Relaxed structures from a DFT study of these cases, among others:
- the reaction Mg(CH3)2* → Mg vacancy + Mg(CH3)2(g) at a top Mg atom (originally bonded to 5 F) on MgF2(110)
- a top Mg atom (originally bonded to 5 F) carrying 1 CH3 (the surface has 1 F fewer) on MgF2(110)
- the reaction Mg* + 2 F* + 2 CH4(g) → Mg vacancy + Mg(CH3)2(g) + 2 HF(g) at a top Mg atom (originally bonded to 5 F) on MgF2(110)
- a top Mg atom (originally bonded to 5 F) carrying 2 CH3 (the surface has 2 F fewer) on MgF2(110)
- the reaction Mg* + 2 F* → Mg vacancy + MgF2(g) at a top Mg atom (originally bonded to 5 F) on MgF2(110)
- the reaction Mg(CH3)* + F* + CH4(g) → Mg(CH3)2* + HF(g) at a top Mg atom (originally bonded to 5 F) on MgF2(110)
- the vacancy left by removing a top Mg atom (originally bonded to 5 F) and 2 F on MgF2(110)
- the reaction Mg* + 2 F* + 2 Al(CH3)3(g) → Mg vacancy + Mg(CH3)2(g) + 2 AlF(CH3)2(g) at a top Mg atom (originally bonded to 5 F) on MgF2(110)

They can include metastable forms and reference structures, such as a clean host or a free molecule. Learned potentials proposed many of the starting structures, and made any amorphous part.

A slab (2 C, 94 F, 6 H and 48 Mg atoms), relaxed in r2SCAN+rVV10 with the first 40 atoms held:
150
Lattice="13.0206 0 0 6.5103 12.1487 0 0 0 30" pbc="T T F"
F 0.002 -0.001 6
F 6.512 -0.001 6
F 6.512 3.036 6
F 13.023 3.036 6
F 6.512 6.074 6
F 13.022 6.073 6
F 6.512 9.111 6
F 13.022 9.111 6
Mg 6.51 1.518 7.135
Mg 13.02 1.518 7.135
Mg 6.51 4.555 7.135
Mg 13.02 4.555 7.135
Mg 6.51 7.592 7.135
Mg 13.02 7.592 7.135
Mg 6.51 10.629 7.135
Mg 13.02 10.629 7.135
F 2.028 1.517 7.167
F 4.482 1.518 7.162
F 8.538 1.517 7.167
F 10.992 1.518 7.162
F 4.481 4.555 7.162
F 8.538 4.554 7.167
F 10.992 4.554 7.162
F 15.048 4.555 7.167
F 4.481 7.592 7.163
F 8.538 7.591 7.167
F 10.992 7.591 7.162
F 15.048 7.592 7.167
F 8.538 10.629 7.167
F 10.992 10.629 7.162
F 15.048 10.629 7.167
F 17.503 10.629 7.162
Mg 3.255 -0.001 7.346
Mg 9.765 -0.001 7.346
Mg 3.255 3.036 7.346
Mg 9.765 3.036 7.346
Mg 3.255 6.074 7.346
Mg 9.765 6.073 7.346
Mg 9.765 9.11 7.346
Mg 16.275 9.111 7.346
F 6.505 3.036 8.534
F 6.499 6.076 8.54
F 6.477 9.111 8.547
F 12.987 9.11 8.547
F 13.009 12.145 8.54
F 13.003 0.004 8.55
F 12.998 3.036 8.552
F 13.002 6.069 8.551
F 3.293 0.019 9.268
F 9.815 -0.001 9.257
F 3.301 3.036 9.293
F 9.82 3.036 9.257
F 3.293 6.053 9.268
F 9.815 6.073 9.257
F 9.812 9.112 9.255
F 16.323 9.109 9.255
F 7.841 1.511 10.448
F 7.84 4.561 10.448
Mg 0.038 0.003 10.528
F 1.316 1.526 10.489
Mg 9.791 1.516 10.522
Mg 6.555 3.036 10.493
Mg 13.062 3.036 10.531
F 14.336 4.546 10.49
Mg 9.791 4.556 10.522
Mg 6.545 6.081 10.507
Mg 13.059 6.07 10.528
F 7.826 7.609 10.451
Mg 9.778 7.591 10.526
F 14.318 7.608 10.471
Mg 16.274 7.589 10.523
Mg 6.514 9.109 10.527
Mg 13.024 9.112 10.527
F 7.807 10.614 10.471
Mg 9.763 10.632 10.523
F 14.337 10.611 10.451
Mg 16.289 10.63 10.526
Mg 13.055 12.14 10.507
Mg 3.28 1.532 10.61
F 5.252 1.521 10.573
F 11.749 1.525 10.602
Mg 3.28 4.539 10.611
F 11.749 4.547 10.602
F 5.251 4.552 10.573
F 5.22 7.579 10.583
F 11.737 7.574 10.589
F 11.73 10.642 10.584
F 18.248 10.647 10.588
F 9.718 0.006 11.806
F 9.732 3.036 11.801
F 9.718 6.066 11.806
F 16.127 6.113 11.801
F 9.739 9.099 11.795
F 16.25 9.122 11.795
F 9.617 12.108 11.801
F 3.163 3.036 11.923
F 0.134 0.047 12.527
F 6.795 3.036 12.471
F 13.154 6.026 12.527
F 6.76 6.134 12.474
F 6.59 9.118 12.512
F 13.099 9.103 12.512
F 13.27 12.086 12.474
F 13.168 3.036 12.556
F 4.655 1.37 13.281
F 4.654 4.701 13.283
Mg 3.321 0.014 13.719
Mg 9.777 3.037 13.704
Mg 3.32 6.058 13.719
Mg 9.751 6.081 13.716
Mg 9.806 9.113 13.704
Mg 16.316 9.108 13.704
Mg 16.261 12.14 13.715
Mg 6.535 1.484 13.78
F 10.986 1.507 13.797
Mg 6.535 4.589 13.78
F 10.986 4.566 13.797
F 4.533 7.608 13.807
F 11.026 7.573 13.811
F 11.045 10.612 13.807
F 17.536 10.649 13.812
Mg 12.984 1.516 13.92
Mg 3.77 3.034 13.914
Mg 12.985 4.556 13.92
Mg 6.542 7.602 13.926
Mg 13.065 7.594 13.922
F 15.083 7.615 13.931
Mg 6.554 10.627 13.921
F 8.573 10.605 13.932
Mg 13.053 10.619 13.926
F 8.542 1.552 14.047
F 8.541 4.521 14.046
F 8.575 7.605 14.011
F 15.085 10.616 14.01
F 5.806 3.035 14.791
F 6.434 0.044 15.007
F 12.959 0.009 15.05
F 6.434 6.028 15.007
F 12.827 3.036 15.052
F 12.957 6.064 15.051
F 6.469 9.116 15.067
F 12.982 9.105 15.067
C 2.575 1.428 15.216
C 2.573 4.644 15.216
H 1.679 1.923 15.592
H 14.686 4.176 15.596
H 2.498 0.447 15.719
H 15.55 5.626 15.722
H 3.386 1.889 15.809
H 3.372 4.159 15.805

A slab (2 C, 94 F, 6 H and 48 Mg atoms), relaxed in r2SCAN+rVV10 with the first 40 atoms held:
150
Lattice="13.0206 0 0 6.5103 12.1487 0 0 0 30" pbc="T T F"
F 0.002 -0.001 6
F 6.512 -0.001 6
F 6.512 3.036 6
F 13.023 3.036 6
F 6.512 6.074 6
F 13.022 6.073 6
F 6.512 9.111 6
F 13.022 9.111 6
Mg 6.51 1.518 7.135
Mg 13.02 1.518 7.135
Mg 6.51 4.555 7.135
Mg 13.02 4.555 7.135
Mg 6.51 7.592 7.135
Mg 13.02 7.592 7.135
Mg 6.51 10.629 7.135
Mg 13.02 10.629 7.135
F 2.028 1.517 7.167
F 4.482 1.518 7.162
F 8.538 1.517 7.167
F 10.992 1.518 7.162
F 4.481 4.555 7.162
F 8.538 4.554 7.167
F 10.992 4.554 7.162
F 15.048 4.555 7.167
F 4.481 7.592 7.163
F 8.538 7.591 7.167
F 10.992 7.591 7.162
F 15.048 7.592 7.167
F 8.538 10.629 7.167
F 10.992 10.629 7.162
F 15.048 10.629 7.167
F 17.503 10.629 7.162
Mg 3.255 -0.001 7.346
Mg 9.765 -0.001 7.346
Mg 3.255 3.036 7.346
Mg 9.765 3.036 7.346
Mg 3.255 6.074 7.346
Mg 9.765 6.073 7.346
Mg 9.765 9.11 7.346
Mg 16.275 9.111 7.346
F 6.506 3.036 8.534
F 6.499 6.076 8.54
F 6.477 9.111 8.547
F 12.987 9.11 8.547
F 13.009 12.145 8.539
F 13.003 0.004 8.551
F 12.998 3.036 8.552
F 13.003 6.069 8.551
F 3.293 0.019 9.268
F 9.815 -0.001 9.257
F 3.301 3.036 9.293
F 9.82 3.036 9.257
F 3.294 6.053 9.268
F 9.815 6.073 9.257
F 9.812 9.112 9.255
F 16.323 9.109 9.255
F 7.841 1.512 10.447
F 7.841 4.561 10.447
Mg 0.039 0.003 10.528
F 1.315 1.526 10.489
Mg 9.792 1.516 10.522
Mg 6.555 3.036 10.493
Mg 13.062 3.036 10.531
F 14.336 4.546 10.49
Mg 9.791 4.556 10.522
Mg 6.545 6.081 10.507
Mg 13.059 6.07 10.528
F 7.827 7.61 10.452
Mg 9.779 7.591 10.525
F 14.318 7.608 10.472
Mg 16.274 7.589 10.524
Mg 6.514 9.109 10.528
Mg 13.024 9.112 10.528
F 7.808 10.614 10.471
Mg 9.764 10.633 10.523
F 14.337 10.611 10.451
Mg 16.289 10.63 10.525
Mg 13.056 12.14 10.507
Mg 3.28 1.533 10.611
F 5.252 1.521 10.571
F 11.748 1.525 10.601
Mg 3.28 4.539 10.611
F 11.749 4.548 10.601
F 5.251 4.551 10.572
F 5.221 7.579 10.582
F 11.738 7.574 10.587
F 11.731 10.642 10.583
F 18.248 10.647 10.587
F 9.72 0.006 11.807
F 9.733 3.036 11.8
F 9.719 6.066 11.807
F 16.129 6.113 11.802
F 9.741 9.099 11.794
F 16.251 9.123 11.795
F 9.619 12.108 11.802
F 3.163 3.036 11.924
F 0.131 0.047 12.528
F 6.795 3.037 12.471
F 13.153 6.026 12.529
F 6.756 6.134 12.474
F 6.587 9.12 12.513
F 13.098 9.102 12.513
F 13.27 12.087 12.474
F 13.166 3.036 12.556
F 4.658 1.371 13.277
F 4.653 4.699 13.284
Mg 3.325 0.014 13.72
Mg 9.774 3.036 13.702
Mg 3.322 6.059 13.72
Mg 9.75 6.082 13.716
Mg 9.803 9.113 13.703
Mg 16.314 9.108 13.704
Mg 16.259 12.14 13.715
Mg 6.536 1.484 13.778
F 10.985 1.507 13.8
Mg 6.534 4.588 13.78
F 10.986 4.565 13.799
F 4.534 7.61 13.809
F 11.025 7.573 13.817
F 11.045 10.611 13.809
F 17.536 10.65 13.819
Mg 12.981 1.518 13.92
Mg 3.772 3.032 13.917
Mg 12.985 4.557 13.92
Mg 6.542 7.602 13.925
Mg 13.066 7.595 13.924
F 15.083 7.613 13.93
Mg 6.556 10.628 13.923
F 8.573 10.607 13.93
Mg 13.053 10.62 13.925
F 8.54 1.552 14.045
F 8.54 4.521 14.045
F 8.572 7.604 14.005
F 15.083 10.617 14.005
F 5.807 3.034 14.792
F 6.434 0.045 15.006
F 6.434 6.028 15.007
F 12.964 0.012 15.051
F 12.831 3.037 15.052
F 12.96 6.064 15.052
F 6.477 9.115 15.068
F 12.99 9.107 15.069
C 2.575 1.429 15.213
C 2.581 4.649 15.224
H 1.698 1.967 15.574
H 14.672 4.234 15.613
H 2.441 0.453 15.71
H 15.62 5.63 15.736
H 3.402 1.852 15.814
H 3.355 4.12 15.81

A slab (2 C, 94 F, 6 H and 48 Mg atoms), relaxed in r2SCAN+rVV10 with the first 40 atoms held:
150
Lattice="13.0206 0 0 6.5103 12.1487 0 0 0 30" pbc="T T F"
F 0.002 -0.001 6
F 6.512 -0.001 6
F 6.512 3.036 6
F 13.023 3.036 6
F 6.512 6.074 6
F 13.022 6.073 6
F 6.512 9.111 6
F 13.022 9.111 6
Mg 6.51 1.518 7.135
Mg 13.02 1.518 7.135
Mg 6.51 4.555 7.135
Mg 13.02 4.555 7.135
Mg 6.51 7.592 7.135
Mg 13.02 7.592 7.135
Mg 6.51 10.629 7.135
Mg 13.02 10.629 7.135
F 2.028 1.517 7.167
F 4.482 1.518 7.162
F 8.538 1.517 7.167
F 10.992 1.518 7.162
F 4.481 4.555 7.162
F 8.538 4.554 7.167
F 10.992 4.554 7.162
F 15.048 4.555 7.167
F 4.481 7.592 7.163
F 8.538 7.591 7.167
F 10.992 7.591 7.162
F 15.048 7.592 7.167
F 8.538 10.629 7.167
F 10.992 10.629 7.162
F 15.048 10.629 7.167
F 17.503 10.629 7.162
Mg 3.255 -0.001 7.346
Mg 9.765 -0.001 7.346
Mg 3.255 3.036 7.346
Mg 9.765 3.036 7.346
Mg 3.255 6.074 7.346
Mg 9.765 6.073 7.346
Mg 9.765 9.11 7.346
Mg 16.275 9.111 7.346
F 6.511 0.001 8.547
F 6.51 3.036 8.547
F 13.017 3.035 8.547
F 13.015 6.071 8.547
F 6.509 9.111 8.549
F 13.019 9.11 8.55
F 6.505 6.075 8.551
F 6.512 12.146 8.551
F 3.266 0.01 9.267
F 3.256 3.036 9.271
F 9.767 3.036 9.254
F 9.764 6.079 9.255
F 16.267 6.062 9.268
F 9.756 9.122 9.258
F 16.288 9.099 9.259
F 16.28 12.141 9.255
Mg 0.021 0.002 10.534
F 1.309 1.526 10.52
F 5.226 1.513 10.548
F 7.813 1.528 10.526
Mg 9.769 1.512 10.524
F 11.726 1.501 10.532
Mg 6.511 3.042 10.523
Mg 13.02 3.029 10.524
F 5.202 4.546 10.522
F 11.718 4.544 10.528
F 7.805 4.57 10.529
Mg 9.762 4.56 10.524
F 14.305 4.558 10.547
Mg 6.49 6.07 10.533
Mg 13.004 6.077 10.523
F 5.212 7.597 10.53
Mg 9.76 7.603 10.528
F 11.715 7.604 10.51
F 14.317 7.58 10.54
Mg 16.274 7.575 10.543
Mg 6.51 9.11 10.527
Mg 13.021 9.11 10.534
F 7.81 10.624 10.528
Mg 9.767 10.644 10.543
F 11.724 10.64 10.542
F 14.326 10.618 10.509
Mg 16.282 10.618 10.528
Mg 13.038 12.144 10.523
Mg 3.271 1.526 10.561
Mg 3.24 4.547 10.562
F 7.8 7.582 10.552
F 18.242 10.639 10.554
F 3.196 0.009 11.835
F 9.765 3.036 11.786
F 3.315 6.064 11.837
F 9.778 6.081 11.794
F 9.777 9.122 11.8
F 16.264 9.099 11.8
F 16.263 12.14 11.794
F 3.255 3.036 11.852
F 0.093 0.03 12.536
F 13.003 2.964 12.504
F 6.529 3.108 12.504
F 6.42 6.042 12.536
F 12.936 6.1 12.495
F 6.512 9.11 12.509
F 13.022 9.11 12.518
F 13.104 12.122 12.496
F 4.577 1.561 13.609
F 14.952 4.512 13.604
Mg 9.767 3.036 13.691
Mg 9.765 6.099 13.704
Mg 9.764 9.142 13.711
Mg 16.277 9.079 13.71
Mg 16.278 12.123 13.704
Mg 3.318 0.048 13.766
F 10.968 1.516 13.843
Mg 3.254 3.037 13.816
F 8.566 4.556 13.845
Mg 16.213 6.022 13.769
F 8.538 7.627 13.805
F 17.505 10.592 13.805
Mg 6.536 1.521 13.864
F 8.545 1.506 13.879
Mg 12.948 1.503 13.942
Mg 6.588 4.569 13.939
F 10.987 4.567 13.878
Mg 12.995 4.552 13.862
F 4.481 7.56 13.936
Mg 6.513 7.603 13.915
F 10.984 7.609 13.948
Mg 13.012 7.592 13.933
F 15.033 7.585 13.878
Mg 6.51 10.618 13.915
F 11.01 10.635 13.876
Mg 13.031 10.629 13.933
F 15.058 10.613 13.947
F 8.541 10.662 13.934
F 6.447 0.027 15.037
F 6.591 3.026 15.032
F 12.94 3.048 15.033
F 13.084 6.045 15.036
F 6.775 6.105 15.057
F 6.515 9.11 15.063
F 13.021 9.11 15.072
F 19.264 12.115 15.058
C 2.311 1.456 15.167
C 4.193 4.613 15.17
H 1.437 0.953 15.583
H 5.057 5.138 15.58
H 3.144 0.99 15.734
H 2.246 2.433 15.67
H 4.289 3.637 15.668
H 3.349 5.055 15.74

A slab (2 C, 94 F, 6 H and 48 Mg atoms), relaxed in r2SCAN+rVV10 with the first 40 atoms held:
150
Lattice="13.0206 0 0 6.5103 12.1487 0 0 0 30" pbc="T T F"
F 0.002 -0.001 6
F 6.512 -0.001 6
F 6.512 3.036 6
F 13.023 3.036 6
F 6.512 6.074 6
F 13.022 6.073 6
F 6.512 9.111 6
F 13.022 9.111 6
Mg 6.51 1.518 7.135
Mg 13.02 1.518 7.135
Mg 6.51 4.555 7.135
Mg 13.02 4.555 7.135
Mg 6.51 7.592 7.135
Mg 13.02 7.592 7.135
Mg 6.51 10.629 7.135
Mg 13.02 10.629 7.135
F 2.028 1.517 7.167
F 4.482 1.518 7.162
F 8.538 1.517 7.167
F 10.992 1.518 7.162
F 4.481 4.555 7.162
F 8.538 4.554 7.167
F 10.992 4.554 7.162
F 15.048 4.555 7.167
F 4.481 7.592 7.163
F 8.538 7.591 7.167
F 10.992 7.591 7.162
F 15.048 7.592 7.167
F 8.538 10.629 7.167
F 10.992 10.629 7.162
F 15.048 10.629 7.167
F 17.503 10.629 7.162
Mg 3.255 -0.001 7.346
Mg 9.765 -0.001 7.346
Mg 3.255 3.036 7.346
Mg 9.765 3.036 7.346
Mg 3.255 6.074 7.346
Mg 9.765 6.073 7.346
Mg 9.765 9.11 7.346
Mg 16.275 9.111 7.346
F 6.51 0.001 8.547
F 6.51 3.037 8.546
F 13.017 3.036 8.546
F 13.015 6.072 8.546
F 6.509 9.11 8.549
F 13.018 9.11 8.549
F 6.505 6.076 8.55
F 6.512 12.146 8.55
F 3.266 0.011 9.267
F 3.256 3.036 9.271
F 9.767 3.036 9.254
F 9.764 6.08 9.255
F 16.267 6.062 9.267
F 9.756 9.123 9.259
F 16.288 9.098 9.259
F 16.28 12.141 9.255
Mg 0.02 0.002 10.532
F 1.308 1.526 10.52
F 5.226 1.514 10.548
F 7.813 1.528 10.524
Mg 9.769 1.513 10.524
F 11.726 1.502 10.53
Mg 6.511 3.043 10.521
Mg 13.019 3.03 10.521
F 5.202 4.546 10.522
F 11.718 4.544 10.527
F 7.805 4.57 10.527
Mg 9.762 4.56 10.524
F 14.305 4.559 10.546
Mg 6.49 6.07 10.532
Mg 13.003 6.077 10.522
F 5.211 7.596 10.53
F 7.8 7.581 10.55
Mg 9.759 7.603 10.528
F 11.715 7.604 10.51
F 14.318 7.581 10.539
Mg 16.275 7.576 10.543
Mg 6.51 9.11 10.525
Mg 13.02 9.111 10.533
F 7.809 10.625 10.527
Mg 9.766 10.645 10.543
F 11.724 10.64 10.542
F 14.326 10.617 10.507
Mg 16.282 10.618 10.528
Mg 13.037 12.144 10.523
Mg 3.271 1.526 10.563
Mg 3.24 4.546 10.563
F 18.241 10.64 10.553
F 3.194 0.008 11.836
F 9.765 3.036 11.787
F 3.314 6.064 11.837
F 9.777 6.081 11.794
F 9.774 9.121 11.801
F 16.264 9.099 11.801
F 16.261 12.14 11.794
F 3.255 3.037 11.853
F 0.091 0.03 12.535
F 13 2.964 12.503
F 6.533 3.108 12.503
F 6.424 6.041 12.534
F 12.938 6.1 12.494
F 6.512 9.11 12.508
F 13.023 9.111 12.516
F 13.108 12.121 12.494
F 4.581 1.56 13.601
F 14.95 4.511 13.605
Mg 9.767 3.036 13.693
Mg 9.766 6.1 13.704
Mg 9.765 9.144 13.712
Mg 16.278 9.077 13.712
Mg 16.275 12.121 13.705
Mg 3.317 0.052 13.769
F 10.965 1.513 13.843
Mg 3.256 3.036 13.819
F 8.567 4.557 13.845
Mg 16.211 6.021 13.77
F 8.538 7.628 13.812
F 17.504 10.594 13.805
Mg 6.537 1.52 13.862
F 8.545 1.505 13.881
Mg 12.943 1.503 13.939
Mg 6.591 4.569 13.937
F 10.987 4.568 13.877
Mg 12.993 4.553 13.862
F 4.481 7.558 13.933
Mg 6.511 7.603 13.915
F 10.985 7.61 13.944
Mg 13.013 7.593 13.931
F 15.033 7.584 13.881
Mg 6.509 10.618 13.914
F 11.008 10.638 13.878
Mg 13.03 10.629 13.932
F 15.058 10.61 13.948
F 8.54 10.661 13.936
F 6.447 0.027 15.036
F 6.589 3.026 15.031
F 12.936 3.046 15.032
F 13.083 6.046 15.035
F 6.771 6.103 15.056
F 6.505 9.112 15.062
F 13.019 9.111 15.07
F 19.27 12.117 15.056
C 2.319 1.462 15.172
C 4.189 4.612 15.173
H 1.471 0.909 15.578
H 5.051 5.144 15.58
H 3.177 1.054 15.745
H 2.184 2.437 15.662
H 4.295 3.637 15.67
H 3.343 5.048 15.745

A molecule (2 C, 6 H and 1 Mg atoms), relaxed in r2SCAN+rVV10:
9
pbc="F F F"
Mg -0.001 0.003 -0.002
C -1.694 -1.044 -0.621
H -1.754 -2.038 -0.166
H -2.621 -0.525 -0.36
H -1.715 -1.195 -1.704
C 1.694 1.045 0.62
H 2.234 1.496 -0.217
H 1.451 1.858 1.31
H 2.407 0.398 1.14
